Computed properties of Sr2Cu2TiSe5 (C2/m)

Sr2Cu2TiSe5 was built from Sr2Cu2HfSe5 (C2/m; itself a constructed crystal) by replacing Hf by Ti.

Structure relaxed by r2SCAN in the program VASP. Relaxed separately: PBEsol (VASP) and the machine-learned potential PET-OMat-S.

Computing times, on virtual CPUs of a shared Intel Xeon server
Method | k-points | One run
r2SCAN (VASP) | 8×8×8 | not given
r2SCAN (GPAW) | 8×8×8 | 29 min on 8 CPUs
PBEsol (VASP) | 8×8×8 | not given
PET-OMat-S | n/a | under 1 s on 1 CPU
One run is the wall time to compute the 10-atom cell from scratch, at fixed geometry with those k-points, plus any analysis of its bands, orbitals and charges, which differs between methods.

The density of states is a broadened average over interpolated bands, and can be 20% or more from the value at the Fermi level itself.

The crystal is monoclinic (C2/m). Its primitive cell in POSCAR format:
Sr2Cu2TiSe5
1.0
0 -3.9909 0
-6.7101 1.9954 -0.007
-2.5047 1.9954 -8.5677
Cu Se Sr Ti
2 5 2 1
Direct
0.5554 0.8227 0.2881
0.4446 0.1773 0.7119
0.5 0.5 0.5
0.8468 0.9818 0.7118
0.1532 0.0182 0.2882
0.6141 0.28 0.9482
0.3859 0.72 0.0518
0.8299 0.3747 0.2851
0.1701 0.6253 0.7149
0 0 0

Property | r2SCAN | PBEsol | PET-OMat-S
Formation energy (eV/atom) | −1.354 | −1.171 | −1.151
Volume per atom (Å³) | 22.94 | 22.02 | 23.24
Bulk modulus (GPa) | n/a | n/a | 47
Density of states at E_F (states/eV per atom) | 0.20 | 0.22 | n/a

It has no band gap in r2SCAN, and the states at the Fermi level are mainly Ti d, Se p and Cu d.

At 0 K, PET-OMat-S finds it unstable, with imaginary vibration at the zone centre (down to 74i cm⁻¹).